Relaxed structures from a DFT study of H at the Σ5 (001) twist grain boundary in bcc Mo

They can include metastable forms and reference structures, such as a clean host or a free molecule. Learned potentials proposed many of the starting structures, and made any amorphous part.

A bicrystal and its third vector (HMo164), relaxed in r2SCAN:
165
Lattice="9.9636 0 0 0 9.9636 -0.0005 -1.9843 1.9828 26.2122" pbc="T T T"
Mo 5.39 1.917 -0.002
Mo 0.408 6.899 -0.003
Mo 2.544 2.241 0.39
Mo 6.414 4.727 0.392
Mo 7.525 7.224 0.389
Mo 1.43 9.71 0.391
Mo 3.637 0.344 1.724
Mo 0.342 1.645 1.73
Mo 8.618 5.326 1.724
Mo 5.324 6.627 1.729
Mo 7.364 2.422 1.922
Mo 4.478 3.485 1.947
Mo 1.596 4.548 1.923
Mo 2.382 7.404 1.922
Mo 9.459 8.467 1.947
Mo 6.577 9.53 1.923
Mo 8.486 0.493 3.418
Mo 5.456 1.495 3.411
Mo 2.483 2.451 3.399
Mo 9.463 3.484 3.409
Mo 6.478 4.516 3.398
Mo 3.505 5.474 3.417
Mo 0.474 6.476 3.411
Mo 7.466 7.432 3.4
Mo 4.482 8.466 3.408
Mo 1.496 9.498 3.397
Mo 3.486 0.488 4.945
Mo 0.493 1.503 4.942
Mo 8.468 5.47 4.944
Mo 5.474 6.485 4.941
Mo 7.467 2.487 4.986
Mo 4.483 3.485 5.002
Mo 1.496 4.479 4.994
Mo 2.485 7.469 4.985
Mo 9.465 8.467 5.002
Mo 6.479 9.461 4.994
Mo 5.476 1.492 6.549
Mo 2.488 2.49 6.549
Mo 9.466 3.486 6.547
Mo 6.471 4.483 6.54
Mo 0.495 6.474 6.548
Mo 4.485 8.466 6.543
Mo 1.489 9.467 6.537
Mo 3.489 5.473 6.558
Mo 7.471 7.471 6.551
Mo 8.47 10.456 6.559
Mo 0.495 1.494 8.093
Mo 7.476 2.49 8.112
Mo 8.462 5.479 8.104
Mo 5.477 6.473 8.093
Mo 2.493 7.47 8.107
Mo 3.481 10.462 8.103
Mo 4.486 3.473 8.16
Mo 1.493 4.49 8.157
Mo -0.497 8.458 8.158
Mo 6.475 9.47 8.157
Mo 5.479 1.495 9.679
Mo 2.499 2.528 9.704
Mo -0.483 3.485 9.681
Mo 6.459 4.484 9.676
Mo 3.477 5.439 9.702
Mo 0.496 6.475 9.677
Mo 7.484 7.512 9.71
Mo 4.507 8.464 9.673
Mo 1.472 9.469 9.667
Mo 8.457 10.421 9.71
Mo 0.5 1.503 11.136
Mo 5.48 6.467 11.136
Mo 7.575 2.56 11.178
Mo 8.366 5.406 11.18
Mo 2.599 7.556 11.157
Mo 3.378 10.375 11.17
Mo 4.662 3.315 11.384
Mo 1.31 4.652 11.389
Mo -0.306 8.309 11.38
Mo 6.278 9.623 11.393
Mo 2.429 2.748 12.692
Mo 3.545 5.222 12.685
Mo 7.448 7.725 12.69
Mo 8.497 10.208 12.689
H 2.878 8.752 12.913
Mo -0.383 3.015 13.132
Mo 6.364 4.95 13.129
Mo 4.734 7.938 13.236
Mo 1.252 9.994 13.232
Mo 6.732 2.057 13.489
Mo -0.747 5.906 13.492
Mo 1.792 7.043 13.488
Mo 4.191 10.897 13.487
Mo 4.83 3.113 14.835
Mo 1.148 4.842 14.833
Mo -0.13 8.089 14.848
Mo 6.108 9.831 14.838
Mo 1.927 1.899 15.041
Mo 7.972 3.982 15.04
Mo 4.053 6.058 15.04
Mo 6.929 6.873 15.035
Mo 2.993 8.967 15.045
Mo -0.951 11.049 15.036
Mo 6.941 1.986 16.512
Mo -0.007 3.001 16.522
Mo 2.991 3.978 16.524
Mo 5.987 4.957 16.527
Mo -0.959 5.972 16.515
Mo 1.963 6.967 16.511
Mo 4.983 7.982 16.531
Mo 7.972 8.959 16.512
Mo 0.997 9.941 16.536
Mo 4.02 10.956 16.515
Mo 1.994 1.982 18.109
Mo 4.973 2.984 18.058
Mo 7.972 3.976 18.111
Mo 1.005 4.975 18.06
Mo 3.988 5.974 18.101
Mo 6.977 6.964 18.105
Mo -0.009 7.967 18.06
Mo 2.99 8.958 18.106
Mo 5.987 9.955 18.06
Mo -0.995 10.955 18.097
Mo 6.971 1.988 19.656
Mo -0.001 2.983 19.664
Mo 2.989 3.976 19.663
Mo 5.983 4.973 19.67
Mo -0.994 5.972 19.664
Mo 1.991 6.97 19.653
Mo 4.982 7.966 19.666
Mo 7.971 8.957 19.658
Mo 1 9.953 19.673
Mo 3.986 10.952 19.662
Mo 4.982 2.983 21.211
Mo 0.995 4.978 21.218
Mo 3.985 5.968 21.225
Mo 0 7.964 21.212
Mo 5.978 9.96 21.218
Mo -0.997 10.95 21.224
Mo 1.985 1.986 21.267
Mo 7.981 3.974 21.267
Mo 6.967 6.968 21.266
Mo 2.999 8.956 21.266
Mo 6.971 2.005 22.796
Mo -0.001 2.982 22.803
Mo 2.992 3.956 22.802
Mo 6.014 4.978 22.813
Mo -1.034 5.966 22.813
Mo 1.99 6.986 22.794
Mo 4.981 7.964 22.805
Mo 7.974 8.938 22.8
Mo 1.032 9.959 22.814
Mo 3.948 10.948 22.811
Mo 4.982 2.979 24.267
Mo 1.064 5.078 24.291
Mo 3.92 5.866 24.288
Mo 0.001 7.961 24.267
Mo 6.046 10.06 24.29
Mo -1.062 10.847 24.288
Mo 1.842 2.134 24.487
Mo -1.841 3.828 24.481
Mo 6.825 7.115 24.485
Mo 3.14 8.81 24.481
Mo 6.222 4.914 25.82
Mo -1.24 6.027 25.823
Mo 1.24 9.894 25.822
Mo 3.741 11.008 25.821
Mo 6.559 2.057 26.209
Mo 1.579 7.037 26.207

A bicrystal and its third vector (HMo82), relaxed in r2SCAN:
83
Lattice="4.9818 -4.9818 -0.0004 4.9818 4.9818 -0.0005 -1.9866 1.9839 26.2203" pbc="T T T"
Mo 1.435 -0.252 0.392
Mo 2.548 2.244 0.393
Mo 5.327 -3.335 1.731
Mo 3.639 0.347 1.728
Mo 6.584 -0.431 1.924
Mo 7.366 2.424 1.924
Mo 4.483 3.488 1.952
Mo 4.485 -1.496 3.41
Mo 1.501 -0.464 3.4
Mo 8.492 0.495 3.42
Mo 5.459 1.496 3.414
Mo 2.487 2.453 3.401
Mo 5.479 -3.477 4.941
Mo 3.49 0.489 4.947
Mo 6.482 -0.501 4.996
Mo 7.47 2.489 4.986
Mo 4.486 3.488 5.005
Mo 4.488 -1.495 6.546
Mo 1.492 -0.497 6.539
Mo 8.474 0.493 6.561
Mo 5.48 1.494 6.55
Mo 2.492 2.491 6.552
Mo 2.498 -2.493 8.109
Mo 3.484 0.499 8.105
Mo 0.499 1.494 8.092
Mo 6.479 -0.491 8.16
Mo 4.487 3.475 8.163
Mo 4.507 -1.496 9.673
Mo 1.475 -0.494 9.668
Mo 8.458 0.458 9.709
Mo 5.481 1.495 9.68
Mo 2.507 2.528 9.712
Mo 0.5 1.496 11.131
Mo 2.6 -2.409 11.159
Mo 3.383 0.413 11.176
Mo 6.278 -0.337 11.4
Mo 4.679 3.325 11.388
Mo 2.459 2.744 12.688
Mo 3.522 5.228 12.686
H 2.87 -1.214 12.928
Mo 4.724 -2.018 13.228
Mo 1.26 0.033 13.226
Mo 4.205 0.933 13.5
Mo 6.761 2.066 13.493
Mo 6.113 -0.128 14.845
Mo 4.842 3.107 14.85
Mo 2.991 -0.994 15.054
Mo -0.946 1.08 15.052
Mo 1.937 1.901 15.051
Mo 4.978 -1.98 16.541
Mo 0.998 -0.019 16.546
Mo 4.018 0.995 16.528
Mo 6.942 1.989 16.522
Mo 2.988 3.981 16.533
Mo 2.988 -1.002 18.119
Mo 5.985 -0.004 18.074
Mo -0.996 0.995 18.111
Mo 1.992 1.985 18.118
Mo 4.971 2.987 18.07
Mo 4.979 -1.994 19.679
Mo 0.999 -0.007 19.684
Mo 3.985 0.993 19.675
Mo 6.971 1.991 19.666
Mo 2.987 3.978 19.674
Mo 5.977 0 21.231
Mo 4.981 2.985 21.222
Mo 3.984 5.971 21.236
Mo 2.999 -1.003 21.279
Mo 1.984 1.99 21.276
Mo 1.03 0.001 22.825
Mo 3.948 0.988 22.824
Mo 6.971 2.01 22.806
Mo -0.001 2.986 22.815
Mo 2.991 3.958 22.814
Mo 6.045 0.102 24.302
Mo 4.982 2.984 24.278
Mo 3.921 5.869 24.298
Mo 3.137 -1.149 24.492
Mo 1.845 2.134 24.495
Mo 1.238 -0.064 25.835
Mo 3.743 1.049 25.833
Mo 6.564 2.059 26.217
Mo 3.403 3.903 26.217
